Relaxed point defects in Cu2HfI6 (P1)

Each is one defect in a periodic cell, named by the atoms that it adds and removes. Nearby atoms may have rearranged, and its site needn't be the most stable one. Unless it was free, the lattice is the bulk crystal's, which may come from another functional.

One I vacancy (Cu12Hf6I35, charge +1), loosely relaxed in r2SCAN+rVV10:
53
Lattice="-0.926 8.8736 -7.8687 -10.0661 1.1248 7.8558 2.9306 10.9523 7.7952" pbc="T T T"
I -0.452 8.708 -5.64
Cu -2.421 9.494 -4.071
I -1.711 5.345 -3.683
Hf -3.414 6.914 -2.37
I -1.41 8.895 -1.767
I -0.686 2.797 -0.668
I -3.737 12.58 -0.627
Cu -2.078 10.725 -0.133
Cu -0.247 14.516 0.13
I -3.177 6.258 0.325
Cu -5.209 4.64 0.368
I -7.805 12.094 0.409
I 0.194 12.051 0.413
I -2.087 15.583 1.536
I 0.933 5.603 1.611
I -7.13 5.682 1.619
Hf -2.28 12.721 1.844
I -2.573 9.825 2.239
I -1.668 3.114 3.22
I 1.315 9.246 3.202
I -6.659 9.339 3.188
I -4.689 13.147 3.236
I -1.771 19.373 3.537
Cu -4.611 10.635 3.845
Cu -1.102 15.199 3.945
Cu -6.098 5.508 4.144
Cu -9.065 15.395 4.132
I -8.784 12.831 4.237
I -5.858 2.945 4.268
I -3.857 6.63 4.324
I -0.785 12.705 4.26
I -6.849 16.579 4.303
I -0.018 6.311 5.498
I -2.852 16.274 5.508
I -8.003 6.413 5.553
Hf -5.763 8.262 5.649
I -6.621 20.065 6.148
I -3.634 10.156 6.151
I 0.44 9.918 7.094
I -7.531 10.008 7.074
I -5.708 13.802 7.11
Cu 2.523 11.32 7.707
Cu -5.455 11.39 7.756
Cu -7.263 5.692 8.11
I -5.058 7.038 8.145
I -8.078 16.943 8.1
I -1.844 13.139 8.271
Hf -9.284 3.844 9.619
Hf -4.318 13.714 9.563
I -4.602 10.877 10.084
I -6.787 14.082 10.962
Cu -6.674 11.618 11.719
Hf -7.849 9.306 13.492

One I vacancy (Cu12Hf6I35, charge -1), loosely relaxed in r2SCAN+rVV10:
53
Lattice="-0.926 8.8736 -7.8687 -10.0661 1.1248 7.8558 2.9306 10.9523 7.7952" pbc="T T T"
I -0.463 8.737 -5.698
Cu -2.526 9.468 -4.012
I -1.782 5.613 -3.536
Hf -3.706 7.139 -2.166
I -1.523 9.029 -1.709
I -0.663 2.779 -0.69
I -5.438 8.895 -0.717
I -3.609 12.651 -0.734
Cu -3.327 10.247 -0.057
Cu -0.127 14.583 0.118
Cu -5.229 4.61 0.289
I -2.972 5.892 0.298
I -7.795 12.067 0.397
I 0.245 12.099 0.361
I -2.016 15.521 1.547
I -7.11 5.769 1.56
Hf -2.177 12.621 1.714
I -2.425 9.779 2.259
I -1.685 3.082 3.148
I 1.556 9.412 3.179
I -4.629 13.008 3.157
I -1.72 19.192 3.198
I -6.626 9.361 3.314
Cu -6.167 5.338 3.978
Cu -4.512 10.551 3.963
Cu -1.045 15.344 4.098
Cu -9.047 15.402 4.1
I -8.788 12.824 4.198
I -0.779 12.782 4.208
I -5.919 2.805 4.288
I -3.916 6.526 4.296
I -6.824 16.561 4.275
I 0.009 6.37 5.448
I -2.975 16.21 5.496
I -7.92 6.418 5.564
Hf -5.655 8.246 5.726
I -3.53 10.04 6.235
I 0.465 9.968 6.996
I -5.807 13.747 7.128
I -7.313 9.988 7.252
Cu 2.634 11.266 7.557
Cu -7.229 5.675 8.083
I -8.009 17.086 8.081
I -4.976 6.936 8.183
I -2.09 13.061 8.372
Cu -5.759 11.62 8.659
I -9.102 6.728 9.437
Hf -9.284 3.835 9.575
Hf -4.567 13.772 9.689
Cu -6.014 11.886 10.965
I -6.904 14.436 11.095
Hf -7.818 9.342 13.44
I -5.682 11.263 13.701

One I vacancy (Cu12Hf6I35, atomic moments summing to 0.6 μB), loosely relaxed in r2SCAN+rVV10:
53
Lattice="-0.926 8.8736 -7.8687 -10.0661 1.1248 7.8558 2.9306 10.9523 7.7952" pbc="T T T"
I -0.468 8.715 -5.705
Cu -2.543 9.447 -4.019
I -1.761 5.595 -3.547
Hf -3.688 7.155 -2.183
I -1.516 9.035 -1.718
I -0.645 2.775 -0.721
I -5.432 8.904 -0.734
I -3.614 12.651 -0.728
Cu -3.313 10.245 -0.07
Cu -0.101 14.63 0.056
Cu -5.217 4.626 0.268
I -2.978 5.91 0.3
I 0.245 12.132 0.339
I -7.775 12.048 0.414
I -1.993 15.51 1.54
I -7.089 5.798 1.559
Hf -2.187 12.606 1.724
I -2.416 9.758 2.249
I -1.698 3.061 3.144
I 1.636 9.376 3.124
I -4.63 13.01 3.163
I -1.739 19.176 3.182
I -6.607 9.361 3.325
Cu -4.476 10.547 3.944
Cu -6.185 5.325 3.973
Cu -1.023 15.333 4.081
Cu -9.058 15.359 4.071
I -8.814 12.791 4.223
I -0.762 12.769 4.212
I -5.959 2.798 4.295
I -3.92 6.493 4.286
I -6.824 16.501 4.293
I -0.001 6.362 5.416
I -2.959 16.205 5.484
I -7.913 6.432 5.58
Hf -5.61 8.252 5.731
I -3.477 10.027 6.217
I 0.489 9.947 6.965
I -5.802 13.736 7.163
I -7.321 10.019 7.251
Cu 2.625 11.276 7.566
Cu -7.215 5.646 8.103
I -7.974 17.091 8.112
I -4.97 6.939 8.2
I -2.11 13.067 8.364
Cu -5.991 11.743 8.734
I -9.097 6.714 9.429
Hf -9.283 3.818 9.574
Hf -4.495 13.925 9.671
I -6.91 14.44 11.057
Cu -6.222 11.99 11.157
Hf -7.815 9.265 13.47
I -5.67 11.245 13.722

One I vacancy (Cu12Hf6I35, charge +1), relaxed in HSE06:
53
Lattice="-0.926 8.8736 -7.8687 -10.0661 1.1248 7.8558 2.9306 10.9523 7.7952" pbc="T T T"
I -0.425 8.733 -5.647
Cu -2.41 9.513 -4.099
I -1.71 5.354 -3.678
Hf -3.418 6.911 -2.347
I -1.411 8.857 -1.782
I -0.666 2.811 -0.64
I -3.73 12.597 -0.596
Cu -2.084 10.708 -0.159
Cu -0.235 14.541 0.105
Cu -5.178 4.655 0.35
I -3.142 6.288 0.35
I -7.836 12.09 0.423
I 0.163 12.059 0.449
I -2.113 15.558 1.525
I 0.923 5.59 1.597
I -7.132 5.652 1.616
Hf -2.305 12.706 1.86
I -2.558 9.832 2.246
I -1.665 3.136 3.216
I 1.31 9.225 3.227
I -6.658 9.301 3.209
I -4.704 13.166 3.238
I -1.78 19.379 3.566
Cu -4.609 10.648 3.821
Cu -1.116 15.188 3.938
Cu -6.094 5.476 4.125
Cu -9.068 15.358 4.106
I -8.792 12.79 4.226
I -5.857 2.907 4.271
I -3.871 6.665 4.345
I -0.809 12.678 4.255
I -6.867 16.598 4.32
I -0.009 6.337 5.483
I -7.992 6.434 5.543
I -2.848 16.322 5.505
Hf -5.768 8.267 5.67
I -3.633 10.138 6.139
I -6.628 20.042 6.14
I 0.432 9.892 7.075
I -7.538 9.999 7.065
I -5.678 13.819 7.134
Cu 2.513 11.303 7.68
Cu -5.455 11.378 7.733
Cu -7.238 5.71 8.084
I -5.035 7.065 8.138
I -8.056 16.961 8.116
I -1.879 13.132 8.29
Hf -9.291 3.853 9.639
Hf -4.321 13.715 9.589
I -4.576 10.893 10.078
I -6.783 14.103 10.964
Cu -6.659 11.625 11.687
Hf -7.851 9.306 13.516

One I vacancy (Cu12Hf6I35, atomic moments summing to 0.7 μB), loosely relaxed in HSE06:
53
Lattice="-0.926 8.8736 -7.8687 -10.0661 1.1248 7.8558 2.9306 10.9523 7.7952" pbc="T T T"
I -0.437 8.744 -5.661
Cu -2.401 9.539 -4.081
I -1.591 5.464 -3.681
Hf -3.529 6.855 -2.291
I -1.382 8.811 -1.798
I -0.677 2.826 -0.663
I -3.697 12.571 -0.604
Cu -2.018 10.674 -0.211
Cu -0.242 14.542 0.136
Cu -5.239 4.658 0.198
I -3.151 6.187 0.393
I -7.837 12.107 0.422
I 0.189 12.059 0.457
I -7.115 5.642 1.64
I 0.926 5.595 1.586
I -2.09 15.552 1.58
Hf -2.283 12.7 1.863
I -2.549 9.835 2.226
I -1.672 3.161 3.2
I 1.307 9.231 3.226
I -6.656 9.29 3.214
I -4.715 13.147 3.208
I -1.75 19.348 3.512
Cu -4.596 10.637 3.796
Cu -1.034 15.334 4.042
Cu -6.066 5.444 4.129
Cu -9.095 15.364 4.091
I -8.811 12.803 4.222
I -5.84 2.884 4.279
I -0.823 12.76 4.271
I -6.883 16.587 4.3
I -3.851 6.651 4.355
I -0.017 6.332 5.501
I -3.048 16.302 5.501
I -7.959 6.413 5.554
Hf -5.76 8.249 5.681
I -3.635 10.145 6.13
I -6.625 20.044 6.138
I 0.432 9.905 7.076
I -7.534 9.98 7.067
I -5.717 13.796 7.15
Cu 2.507 11.328 7.674
Cu -5.458 11.359 7.744
Cu -7.212 5.735 8.083
I -8.066 16.962 8.094
I -5.003 7.077 8.163
I -1.898 13.132 8.268
Hf -9.327 3.835 9.632
Hf -4.317 13.714 9.597
I -4.574 10.877 10.085
I -6.764 14.102 10.995
Cu -6.65 11.616 11.676
Hf -7.854 9.305 13.517

One I vacancy (Cu12Hf6I35, charge -1), relaxed in HSE06:
53
Lattice="-0.926 8.8736 -7.8687 -10.0661 1.1248 7.8558 2.9306 10.9523 7.7952" pbc="T T T"
I -0.42 8.757 -5.627
I -1.775 5.484 -3.527
Cu -3.072 9.956 -2.973
Hf -3.416 7.363 -2.101
I -0.923 8.717 -1.846
Cu -3.722 9.642 -0.658
I -3.704 12.5 -0.701
I -0.659 2.836 -0.632
Cu -0.197 14.55 0.212
Cu -5.132 4.734 0.273
I -2.97 6.167 0.434
I -7.811 12.119 0.382
I 0.126 12.059 0.399
I -2.128 15.527 1.555
I -7.069 5.664 1.664
Hf -2.318 12.627 1.697
I -2.692 9.81 1.928
I -4.737 13.112 3.134
I 1.331 9.215 3.202
I -6.654 9.299 3.232
I -1.61 3.077 3.303
I -1.492 19.278 3.275
Cu -4.516 10.601 3.71
Cu -1.122 15.295 4.045
Cu -9.024 15.363 4.105
Cu -6.054 5.457 4.182
I -0.924 12.708 4.19
I -8.719 12.799 4.196
I -5.787 2.889 4.273
I -6.824 16.611 4.318
I -3.833 6.658 4.352
I 0.047 6.33 5.513
I -7.962 6.462 5.552
I -2.843 16.587 5.596
Hf -5.721 8.26 5.67
I -3.559 10.136 6.062
I -6.613 20.061 6.111
I 0.481 9.929 7.027
I -7.414 10.028 7.087
I -5.597 13.847 7.118
Cu 2.536 11.344 7.726
Cu -5.319 11.407 7.707
Cu -7.185 5.764 8.062
I -4.971 7.092 8.143
I -8.035 17.021 8.123
I -1.828 13.192 8.265
I -9.118 6.67 9.473
Hf -9.291 3.75 9.643
Hf -4.247 13.746 9.581
I -4.493 10.914 10.071
I -6.726 14.11 10.942
Cu -6.63 11.622 11.639
Hf -7.82 9.306 13.507
